Relaxed structures from a DFT study of these cases:
- the reaction pyridine → C5H5N(H)* (in which the surface's O-H bond parts, with what it took from the surface in brackets) on amorphous Ta2O5 with 4.7 OH per nm²
- pyridine adsorbed on amorphous Ta2O5 with 4.7 OH per nm²

They can include metastable forms and reference structures, such as a clean host or a free molecule. Learned potentials proposed many of the starting structures, and made any amorphous part.

A slab (C5H17NO66Ta24), relaxed in r2SCAN+rVV10 with the first 49 atoms held:
113
Lattice="11.1278 0 0 -0.443 11.4116 0 0 0 32.5" pbc="T T F"
H 3.724 9.519 6
H 2.882 7.387 6.176
O 2.842 9.295 6.318
O 2.924 6.495 6.567
H 0.595 9.244 6.573
H 1.854 0.684 7.546
O 0.745 9.534 7.479
H 6.773 5.905 7.679
O 9.882 7.999 7.74
O 7.698 6.181 7.752
O 4.599 10.292 7.785
O 2.536 0.328 8.125
O 4.84 5.154 8.054
Ta 2.679 9.712 8.248
Ta 3.183 6.081 8.387
O 7.596 0.341 8.471
O 9.711 10.951 8.577
H 5.228 4.592 8.747
O 1.61 5.16 8.701
O 10.525 2.332 8.774
O 10.202 5.142 8.752
Ta 9.133 6.652 8.841
O 3.209 7.957 8.753
Ta 5.841 0.005 9.033
O 1.934 2.64 8.963
Ta 10.502 9.309 9.037
O 4.866 1.625 9.154
Ta 9.224 1.087 9.33
Ta 0.372 3.85 9.551
O 7.918 2.576 9.663
O 1.227 9.526 9.707
Ta 3.028 1.444 9.814
O 8.508 8.423 9.819
O 3.427 10.754 9.916
O -0.254 7.551 10.128
O 3.652 5.792 10.381
O 8.093 5.994 10.474
O 5.946 4.169 10.618
O 5.814 10.594 10.649
Ta 7.89 4.029 10.814
O 9.86 3.814 10.904
O 9.649 0.663 11.041
O 5.704 8.032 10.97
O 10.435 9.963 11.014
O 1.763 1.004 11.234
O 3.557 2.826 11.165
O 1.224 3.877 11.188
Ta 7.494 7.897 11.373
O 2.809 8.551 11.393
Ta 0.815 8.427 11.545
Ta 4.327 4.611 11.551
Ta 4.354 9.555 11.648
Ta -0.193 11.404 12.204
O 1.222 6.763 12.414
O -0.048 2.032 12.541
O 7.714 9.409 12.474
O 8.014 3.521 12.59
O 3.721 11.157 12.627
Ta 1.957 2.703 12.71
O 10.196 8.101 12.719
O 0.979 9.961 12.735
O 2.922 4.597 12.946
O 5.383 5.475 12.906
Ta 10.05 3.589 12.961
O 9.977 5.429 12.99
O 7.698 6.816 13.009
O 4.849 8.957 13.349
O 1.621 0.857 13.679
O 3.557 2.297 13.731
O 9.749 11.101 13.716
O 0.799 3.907 13.843
Ta 1.76 5.835 14.016
Ta 9.665 7.009 14.083
Ta 3.443 0.414 14.229
O 3.082 7.141 14.237
Ta 8.248 10.135 14.154
Ta 6.516 5.91 14.329
O 6.819 11.344 14.273
O 9.412 3.133 14.737
O 0.159 6.656 14.924
O 8.676 8.468 14.996
Ta 4.048 8.509 15.145
O 2.957 10.04 15.058
O 8.364 5.66 15.171
O 6.341 4.235 15.282
O 5.699 7.192 15.288
O 4.973 0.794 15.451
O 2.334 5.252 15.823
H 0.274 11.282 15.791
Ta 8.077 3.743 15.89
Ta 6.633 0.323 16.103
O 5.52 9.659 16.09
N 2.309 1.113 16.205
O 8.103 10.718 16.206
H 1.835 4.562 16.271
C 1.058 0.681 16.423
O 7.467 2.012 16.379
H 6.187 9.04 16.414
H 3.784 2.456 16.717
H 3.048 6.867 16.784
O 3.408 7.772 16.788
C 2.778 2.126 16.945
H 8.407 10.131 16.902
C 0.224 1.256 17.366
H 10.337 0.895 17.473
O 8.725 4.262 17.599
H 8.989 5.165 17.796
C 2.01 2.744 17.922
O 6.377 0.06 17.992
C 0.707 2.313 18.127
H 5.469 10.728 18.382
H 2.433 3.563 18.49
H 0.07 2.796 18.858

A slab (C5H17NO66Ta24), relaxed in r2SCAN+rVV10 with the first 49 atoms held:
113
Lattice="11.1278 0 0 -0.443 11.4116 0 0 0 32.5" pbc="T T F"
H 3.724 9.519 6
H 2.882 7.387 6.176
O 2.842 9.295 6.318
O 2.924 6.495 6.567
H 0.595 9.244 6.573
H 1.854 0.684 7.546
O 0.745 9.534 7.479
H 6.773 5.905 7.679
O 9.882 7.999 7.74
O 7.698 6.181 7.752
O 4.599 10.292 7.785
O 2.536 0.328 8.125
O 4.84 5.154 8.054
Ta 2.679 9.712 8.248
Ta 3.183 6.081 8.387
O 7.596 0.341 8.471
O 9.711 10.951 8.577
H 5.228 4.592 8.747
O 1.61 5.16 8.701
O 10.525 2.332 8.774
O 10.202 5.142 8.752
Ta 9.133 6.652 8.841
O 3.209 7.957 8.753
Ta 5.841 0.005 9.033
O 1.934 2.64 8.963
Ta 10.502 9.309 9.037
O 4.866 1.625 9.154
Ta 9.224 1.087 9.33
Ta 0.372 3.85 9.551
O 7.918 2.576 9.663
O 1.227 9.526 9.707
Ta 3.028 1.444 9.814
O 8.508 8.423 9.819
O 3.427 10.754 9.916
O -0.254 7.551 10.128
O 3.652 5.792 10.381
O 8.093 5.994 10.474
O 5.946 4.169 10.618
O 5.814 10.594 10.649
Ta 7.89 4.029 10.814
O 9.86 3.814 10.904
O 9.649 0.663 11.041
O 5.704 8.032 10.97
O 10.435 9.963 11.014
O 1.763 1.004 11.234
O 3.557 2.826 11.165
O 1.224 3.877 11.188
Ta 7.494 7.897 11.373
O 2.809 8.551 11.393
Ta 0.814 8.425 11.549
Ta 4.326 4.611 11.55
Ta 4.352 9.564 11.646
Ta -0.196 11.404 12.204
O 1.234 6.766 12.424
O -0.054 2.032 12.535
O 7.719 9.4 12.48
O 8.01 3.52 12.59
O 3.718 11.161 12.617
Ta 1.953 2.703 12.709
O 10.207 8.094 12.725
O 0.978 9.963 12.732
O 2.92 4.603 12.945
O 5.382 5.481 12.899
Ta 10.044 3.582 12.965
O 9.981 5.422 12.979
O 7.706 6.811 13.006
O 4.874 8.991 13.364
O 1.609 0.86 13.678
O 3.543 2.298 13.725
O 9.743 11.099 13.715
O 0.794 3.903 13.847
Ta 1.755 5.825 14.027
Ta 9.667 6.993 14.08
Ta 3.429 0.406 14.227
Ta 8.258 10.117 14.166
Ta 6.518 5.91 14.321
O 3.055 7.163 14.276
O 6.789 11.304 14.263
O 9.4 3.115 14.736
O 0.154 6.629 14.933
O 8.699 8.456 14.995
O 2.932 10.031 15.019
Ta 4.062 8.516 15.13
O 8.363 5.642 15.167
O 6.324 4.232 15.274
O 5.699 7.205 15.253
O 4.949 0.817 15.439
O 2.36 5.233 15.817
H 0.285 11.217 15.796
Ta 8.052 3.723 15.879
Ta 6.606 0.291 16.068
N 2.291 1.088 16.2
H 1.886 4.514 16.246
O 5.426 9.729 16.208
O 8.11 10.709 16.19
C 1.051 0.629 16.421
O 7.438 1.994 16.372
H 3.736 2.465 16.701
O 3.495 7.822 16.829
C 2.737 2.115 16.932
H 3.144 6.917 16.856
H 8.298 10.046 16.86
H 5.51 9.41 17.116
C 0.203 1.195 17.356
H 10.324 0.81 17.461
O 8.667 4.236 17.606
H 8.928 5.141 17.794
C 1.955 2.727 17.901
O 6.481 0.007 18.001
C 0.66 2.27 18.107
H 2.357 3.561 18.462
H 6.881 0.643 18.598
H 0.012 2.749 18.831

A slab (C5H17NO66Ta24), relaxed in r2SCAN+rVV10 with the first 49 atoms held:
113
Lattice="11.1278 0 0 -0.443 11.4116 0 0 0 32.5" pbc="T T F"
H 3.724 9.519 6
H 2.882 7.387 6.176
O 2.842 9.295 6.318
O 2.924 6.495 6.567
H 0.595 9.244 6.573
H 1.854 0.684 7.546
O 0.745 9.534 7.479
H 6.773 5.905 7.679
O 9.882 7.999 7.74
O 7.698 6.181 7.752
O 4.599 10.292 7.785
O 2.536 0.328 8.125
O 4.84 5.154 8.054
Ta 2.679 9.712 8.248
Ta 3.183 6.081 8.387
O 7.596 0.341 8.471
O 9.711 10.951 8.577
H 5.228 4.592 8.747
O 1.61 5.16 8.701
O 10.525 2.332 8.774
O 10.202 5.142 8.752
Ta 9.133 6.652 8.841
O 3.209 7.957 8.753
Ta 5.841 0.005 9.033
O 1.934 2.64 8.963
Ta 10.502 9.309 9.037
O 4.866 1.625 9.154
Ta 9.224 1.087 9.33
Ta 0.372 3.85 9.551
O 7.918 2.576 9.663
O 1.227 9.526 9.707
Ta 3.028 1.444 9.814
O 8.508 8.423 9.819
O 3.427 10.754 9.916
O -0.254 7.551 10.128
O 3.652 5.792 10.381
O 8.093 5.994 10.474
O 5.946 4.169 10.618
O 5.814 10.594 10.649
Ta 7.89 4.029 10.814
O 9.86 3.814 10.904
O 9.649 0.663 11.041
O 5.704 8.032 10.97
O 10.435 9.963 11.014
O 1.763 1.004 11.234
O 3.557 2.826 11.165
O 1.224 3.877 11.188
Ta 7.494 7.897 11.373
O 2.809 8.551 11.393
Ta 0.809 8.426 11.544
Ta 4.329 4.611 11.555
Ta 4.376 9.514 11.606
Ta -0.205 11.406 12.213
O 1.221 6.754 12.388
O 7.71 9.419 12.454
O 3.763 11.218 12.496
O -0.04 2.034 12.557
O 8.012 3.513 12.587
Ta 1.948 2.723 12.715
O 10.203 8.103 12.711
O 0.995 9.985 12.723
O 2.913 4.603 12.94
O 5.379 5.471 12.919
Ta 10.044 3.599 12.97
O 9.971 5.438 12.981
O 7.683 6.834 13.001
O 4.808 9.021 13.345
O 3.563 2.294 13.689
O 9.711 11.118 13.703
O 1.624 0.874 13.765
O 0.795 3.923 13.849
Ta 1.745 5.848 14.01
Ta 3.474 0.38 14.066
Ta 9.651 7.018 14.08
Ta 8.202 10.155 14.146
O 3.039 7.193 14.214
O 6.707 11.294 14.234
Ta 6.472 5.962 14.362
O 9.412 3.167 14.74
O 0.154 6.665 14.912
O 8.659 8.495 14.968
O 2.88 10.093 15.033
O 8.348 5.696 15.126
Ta 3.985 8.552 15.146
O 5.655 7.296 15.26
O 4.82 0.799 15.45
O 6.279 4.401 15.435
O 2.399 5.263 15.784
Ta 8.074 3.805 15.892
Ta 6.532 0.37 16.045
O 5.407 9.71 16.141
O 7.36 2.042 16.173
H 2.112 4.435 16.179
O 8.01 10.76 16.176
H 6.084 9.1 16.458
H 0.484 11.308 16.524
H 10.003 1.277 16.844
H 3.004 6.884 16.765
O 3.336 7.801 16.771
H 8.346 10.236 16.908
C 0.99 0.865 17.004
C 10.973 1.63 17.18
H 3.121 0.811 17.32
C 2.205 1.378 17.44
O 8.811 4.099 17.542
H 9.753 3.6 17.743
N 11.001 2.834 17.759
O 6.331 0.199 17.952
C 2.234 2.64 18.025
C 1.044 3.335 18.169
H 3.165 3.08 18.361
H 5.524 10.843 18.397
H 1.011 4.323 18.615

A slab (C5H17NO66Ta24), relaxed in r2SCAN+rVV10 with the first 49 atoms held:
113
Lattice="11.1278 0 0 -0.443 11.4116 0 0 0 32.5" pbc="T T F"
H 3.724 9.519 6
H 2.882 7.387 6.176
O 2.842 9.295 6.318
O 2.924 6.495 6.567
H 0.595 9.244 6.573
H 1.854 0.684 7.546
O 0.745 9.534 7.479
H 6.773 5.905 7.679
O 9.882 7.999 7.74
O 7.698 6.181 7.752
O 4.599 10.292 7.785
O 2.536 0.328 8.125
O 4.84 5.154 8.054
Ta 2.679 9.712 8.248
Ta 3.183 6.081 8.387
O 7.596 0.341 8.471
O 9.711 10.951 8.577
H 5.228 4.592 8.747
O 1.61 5.16 8.701
O 10.525 2.332 8.774
O 10.202 5.142 8.752
Ta 9.133 6.652 8.841
O 3.209 7.957 8.753
Ta 5.841 0.005 9.033
O 1.934 2.64 8.963
Ta 10.502 9.309 9.037
O 4.866 1.625 9.154
Ta 9.224 1.087 9.33
Ta 0.372 3.85 9.551
O 7.918 2.576 9.663
O 1.227 9.526 9.707
Ta 3.028 1.444 9.814
O 8.508 8.423 9.819
O 3.427 10.754 9.916
O -0.254 7.551 10.128
O 3.652 5.792 10.381
O 8.093 5.994 10.474
O 5.946 4.169 10.618
O 5.814 10.594 10.649
Ta 7.89 4.029 10.814
O 9.86 3.814 10.904
O 9.649 0.663 11.041
O 5.704 8.032 10.97
O 10.435 9.963 11.014
O 1.763 1.004 11.234
O 3.557 2.826 11.165
O 1.224 3.877 11.188
Ta 7.494 7.897 11.373
O 2.809 8.551 11.393
Ta 4.324 4.614 11.552
Ta 0.824 8.409 11.555
Ta 4.346 9.577 11.648
Ta -0.197 11.396 12.205
O 1.265 6.744 12.423
O -0.061 2.025 12.523
O 7.74 9.39 12.485
O 8.003 3.527 12.591
O 3.7 11.163 12.627
Ta 1.949 2.7 12.694
O 0.996 9.969 12.717
O 10.259 8.09 12.768
O 2.916 4.606 12.939
O 5.388 5.487 12.895
Ta 10.043 3.578 12.956
O 9.98 5.425 12.983
O 7.73 6.815 13.011
O 4.889 8.995 13.358
O 1.596 0.876 13.695
O 9.748 11.093 13.71
O 3.518 2.317 13.759
O 0.774 3.896 13.811
Ta 1.741 5.805 14.053
Ta 9.682 6.982 14.099
Ta 3.406 0.412 14.242
Ta 8.268 10.117 14.177
O 6.8 11.308 14.248
Ta 6.532 5.911 14.313
O 2.981 7.227 14.32
O 9.403 3.112 14.733
O 0.169 6.564 14.98
O 8.71 8.446 14.999
O 2.958 10.036 15.016
Ta 4.071 8.516 15.114
O 8.37 5.643 15.173
O 5.688 7.189 15.245
O 6.326 4.238 15.268
O 4.95 0.825 15.426
H 1.004 2.244 15.546
H 3.163 4.349 15.722
O 2.485 5.031 15.691
Ta 8.057 3.721 15.877
Ta 6.608 0.302 16.051
O 5.455 9.741 16.178
O 8.111 10.733 16.176
N 2.336 0.864 16.322
C 1.336 1.749 16.448
O 7.433 2.006 16.373
O 3.583 7.922 16.894
H 8.377 10.15 16.89
H 3.246 7.025 17.008
H 5.588 9.38 17.063
H 3.12 10.921 17.282
C 2.762 0.223 17.422
O 8.695 4.228 17.597
C 0.734 2.027 17.664
H -0.065 2.756 17.707
H 8.991 5.124 17.776
O 6.458 0.017 17.986
H 6.847 0.674 18.569
C 2.206 0.439 18.67
C 1.174 1.359 18.796
H 2.142 11.3 19.52
H 0.72 1.551 19.761

A slab (C5H17NO66Ta24), relaxed in r2SCAN+rVV10 with the first 49 atoms held:
113
Lattice="11.1278 0 0 -0.443 11.4116 0 0 0 32.5" pbc="T T F"
H 3.724 9.519 6
H 2.882 7.387 6.176
O 2.842 9.295 6.318
O 2.924 6.495 6.567
H 0.595 9.244 6.573
H 1.854 0.684 7.546
O 0.745 9.534 7.479
H 6.773 5.905 7.679
O 9.882 7.999 7.74
O 7.698 6.181 7.752
O 4.599 10.292 7.785
O 2.536 0.328 8.125
O 4.84 5.154 8.054
Ta 2.679 9.712 8.248
Ta 3.183 6.081 8.387
O 7.596 0.341 8.471
O 9.711 10.951 8.577
H 5.228 4.592 8.747
O 1.61 5.16 8.701
O 10.525 2.332 8.774
O 10.202 5.142 8.752
Ta 9.133 6.652 8.841
O 3.209 7.957 8.753
Ta 5.841 0.005 9.033
O 1.934 2.64 8.963
Ta 10.502 9.309 9.037
O 4.866 1.625 9.154
Ta 9.224 1.087 9.33
Ta 0.372 3.85 9.551
O 7.918 2.576 9.663
O 1.227 9.526 9.707
Ta 3.028 1.444 9.814
O 8.508 8.423 9.819
O 3.427 10.754 9.916
O -0.254 7.551 10.128
O 3.652 5.792 10.381
O 8.093 5.994 10.474
O 5.946 4.169 10.618
O 5.814 10.594 10.649
Ta 7.89 4.029 10.814
O 9.86 3.814 10.904
O 9.649 0.663 11.041
O 5.704 8.032 10.97
O 10.435 9.963 11.014
O 1.763 1.004 11.234
O 3.557 2.826 11.165
O 1.224 3.877 11.188
Ta 7.494 7.897 11.373
O 2.809 8.551 11.393
Ta 4.323 4.61 11.551
Ta 0.817 8.415 11.55
Ta 4.374 9.527 11.599
Ta -0.213 11.399 12.221
O 1.245 6.734 12.389
O 7.732 9.392 12.476
O 3.768 11.22 12.504
O -0.051 2.026 12.552
O 8.004 3.522 12.591
Ta 1.944 2.717 12.709
O 1 9.983 12.714
O 10.256 8.092 12.764
O 2.917 4.608 12.945
O 5.384 5.503 12.882
Ta 10.04 3.591 12.974
O 9.965 5.436 12.998
O 7.718 6.828 13.005
O 4.861 9.032 13.334
O 3.549 2.309 13.702
O 9.698 11.108 13.704
O 1.62 0.873 13.75
O 0.778 3.918 13.819
Ta 1.719 5.827 14.028
Ta 3.469 0.384 14.075
Ta 9.66 7.007 14.107
O 2.97 7.254 14.229
Ta 8.193 10.149 14.184
O 6.695 11.263 14.241
Ta 6.497 5.945 14.318
O 9.421 3.166 14.752
O 0.166 6.6 14.964
O 8.672 8.473 14.985
O 2.893 10.079 14.961
Ta 4.009 8.545 15.088
O 8.34 5.672 15.162
O 5.618 7.217 15.227
O 6.274 4.299 15.289
O 4.835 0.816 15.441
H 3.277 4.559 15.696
O 2.502 5.132 15.698
Ta 8.026 3.762 15.866
Ta 6.504 0.329 16.087
O 5.396 9.715 16.143
O 7.39 2.029 16.191
O 8 10.754 16.21
H 0.379 1.584 16.337
H 0.517 10.59 16.73
O 3.434 7.914 16.819
C 1.258 1.31 16.91
H 3.088 7.012 16.89
H 8.287 10.174 16.92
H 5.554 9.328 17.012
C 1.132 11.387 17.129
H 1.909 3.34 17.253
C 2.11 2.288 17.414
O 8.552 4.205 17.623
C 2.294 11.078 17.826
O 6.204 0.206 17.952
H 2.589 10.044 17.974
C 3.25 1.884 18.094
H 5.261 0.266 18.302
N 3.567 0.6 18.299
H 8.534 3.62 18.384
H 3.957 2.615 18.476

A slab (H12O66Ta24), relaxed in r2SCAN+rVV10 with the first 49 atoms held:
102
Lattice="11.1278 0 0 -0.443 11.4116 0 0 0 32.5" pbc="T T F"
H 3.724 9.519 6
H 2.882 7.387 6.176
O 2.842 9.295 6.318
O 2.924 6.495 6.567
H 0.595 9.244 6.573
H 1.854 0.684 7.546
O 0.745 9.534 7.479
H 6.773 5.905 7.679
O 9.882 7.999 7.74
O 7.698 6.181 7.752
O 4.599 10.292 7.785
O 2.536 0.328 8.125
O 4.84 5.154 8.054
Ta 2.679 9.712 8.248
Ta 3.183 6.081 8.387
O 7.596 0.341 8.471
O 9.711 10.951 8.577
H 5.228 4.592 8.747
O 1.61 5.16 8.701
O 10.525 2.332 8.774
O 10.202 5.142 8.752
Ta 9.133 6.652 8.841
O 3.209 7.957 8.753
Ta 5.841 0.005 9.033
O 1.934 2.64 8.963
Ta 10.502 9.309 9.037
O 4.866 1.625 9.154
Ta 9.224 1.087 9.33
Ta 0.372 3.85 9.551
O 7.918 2.576 9.663
O 1.227 9.526 9.707
Ta 3.028 1.444 9.814
O 8.508 8.423 9.819
O 3.427 10.754 9.916
O -0.254 7.551 10.128
O 3.652 5.792 10.381
O 8.093 5.994 10.474
O 5.946 4.169 10.618
O 5.814 10.594 10.649
Ta 7.89 4.029 10.814
O 9.86 3.814 10.904
O 9.649 0.663 11.041
O 5.704 8.032 10.97
O 10.435 9.963 11.014
O 1.763 1.004 11.234
O 3.557 2.826 11.165
O 1.224 3.877 11.188
Ta 7.494 7.897 11.373
O 2.809 8.551 11.393
Ta 0.811 8.428 11.544
Ta 4.328 4.612 11.552
Ta 4.378 9.512 11.611
Ta -0.207 11.404 12.217
O 1.215 6.759 12.402
O 7.701 9.409 12.468
O 3.764 11.204 12.512
O -0.041 2.03 12.562
O 8.009 3.507 12.584
Ta 1.954 2.715 12.717
O 10.201 8.101 12.714
O 0.993 9.983 12.724
O 5.372 5.518 12.887
Ta 10.042 3.594 12.972
O 2.921 4.594 12.95
O 9.953 5.433 12.995
O 7.693 6.827 13.001
O 4.824 8.998 13.341
O 3.57 2.28 13.682
O 9.699 11.11 13.693
O 1.625 0.87 13.77
O 0.791 3.925 13.84
Ta 1.749 5.84 14.013
Ta 3.472 0.369 14.082
Ta 9.651 7.022 14.083
O 3.071 7.155 14.206
Ta 8.193 10.159 14.161
Ta 6.485 5.958 14.327
O 6.702 11.307 14.255
O 9.393 3.176 14.746
O 0.149 6.664 14.915
O 8.654 8.491 14.971
O 2.898 10.063 15.011
Ta 3.996 8.528 15.144
O 8.329 5.691 15.166
O 6.29 4.29 15.26
O 5.663 7.248 15.276
O 4.823 0.783 15.467
O 2.342 5.281 15.815
Ta 8.02 3.771 15.873
Ta 6.525 0.348 16.079
O 5.422 9.687 16.125
O 7.996 10.756 16.178
O 7.363 2.04 16.272
H 1.893 4.587 16.302
H 6.099 9.092 16.468
H 2.985 6.871 16.757
O 3.335 7.783 16.76
H 8.409 10.329 16.932
O 8.597 4.249 17.604
H 8.861 5.123 17.9
O 6.332 0.135 17.972
H 5.462 10.82 18.428

A slab (C5H17NO66Ta24), relaxed in r2SCAN+rVV10 with the first 49 atoms held:
113
Lattice="11.1278 0 0 -0.443 11.4116 0 0 0 32.5" pbc="T T F"
H 3.724 9.519 6
H 2.882 7.387 6.176
O 2.842 9.295 6.318
O 2.924 6.495 6.567
H 0.595 9.244 6.573
H 1.854 0.684 7.546
O 0.745 9.534 7.479
H 6.773 5.905 7.679
O 9.882 7.999 7.74
O 7.698 6.181 7.752
O 4.599 10.292 7.785
O 2.536 0.328 8.125
O 4.84 5.154 8.054
Ta 2.679 9.712 8.248
Ta 3.183 6.081 8.387
O 7.596 0.341 8.471
O 9.711 10.951 8.577
H 5.228 4.592 8.747
O 1.61 5.16 8.701
O 10.525 2.332 8.774
O 10.202 5.142 8.752
Ta 9.133 6.652 8.841
O 3.209 7.957 8.753
Ta 5.841 0.005 9.033
O 1.934 2.64 8.963
Ta 10.502 9.309 9.037
O 4.866 1.625 9.154
Ta 9.224 1.087 9.33
Ta 0.372 3.85 9.551
O 7.918 2.576 9.663
O 1.227 9.526 9.707
Ta 3.028 1.444 9.814
O 8.508 8.423 9.819
O 3.427 10.754 9.916
O -0.254 7.551 10.128
O 3.652 5.792 10.381
O 8.093 5.994 10.474
O 5.946 4.169 10.618
O 5.814 10.594 10.649
Ta 7.89 4.029 10.814
O 9.86 3.814 10.904
O 9.649 0.663 11.041
O 5.704 8.032 10.97
O 10.435 9.963 11.014
O 1.763 1.004 11.234
O 3.557 2.826 11.165
O 1.224 3.877 11.188
Ta 7.494 7.897 11.373
O 2.809 8.551 11.393
Ta 0.806 8.432 11.538
Ta 4.331 4.612 11.554
Ta 4.376 9.513 11.603
Ta -0.21 11.408 12.216
O 1.215 6.754 12.386
O 7.69 9.418 12.462
O 3.765 11.204 12.514
O -0.045 2.034 12.562
O 8.001 3.504 12.589
Ta 1.943 2.72 12.711
O 10.174 8.088 12.673
O 0.981 9.975 12.73
O 5.375 5.483 12.909
Ta 10.016 3.577 13.01
O 2.916 4.602 12.952
O 9.972 5.419 12.988
O 7.676 6.827 12.994
O 4.81 9.001 13.343
O 3.559 2.288 13.691
O 9.696 11.117 13.691
O 1.622 0.866 13.767
O 0.802 3.918 13.848
Ta 1.717 5.834 13.992
Ta 9.623 7.016 14.049
Ta 3.472 0.377 14.081
Ta 8.186 10.168 14.148
O 3.026 7.173 14.215
O 6.698 11.32 14.241
Ta 6.465 5.952 14.365
O 9.427 3.18 14.776
O 0.136 6.693 14.891
O 8.664 8.499 14.962
O 2.87 10.068 15.023
O 8.331 5.705 15.122
Ta 3.978 8.537 15.123
O 5.646 7.28 15.279
O 6.252 4.39 15.414
O 4.802 0.787 15.478
O 2.296 5.284 15.828
Ta 8.04 3.8 15.936
Ta 6.523 0.367 16.066
H 2.302 4.36 16.09
O 5.393 9.696 16.123
O 7.987 10.743 16.165
O 7.336 2.034 16.261
H 6.09 9.089 16.4
H 3.057 6.846 16.731
O 3.316 7.787 16.775
H 8.341 10.217 16.886
H 0.404 6.088 17.292
O 8.644 4.299 17.538
H 1.255 8.417 17.531
C -0.221 6.885 17.676
H 9.255 5.54 17.821
C 0.233 8.187 17.814
O 6.354 0.103 17.976
N 9.644 6.572 17.988
C 10.486 9.148 18.297
H 5.41 10.765 18.303
C 8.779 7.487 18.443
H -0.312 10.174 18.413
H 7.779 7.127 18.649
C 9.177 8.795 18.627
H 8.478 9.521 19.024
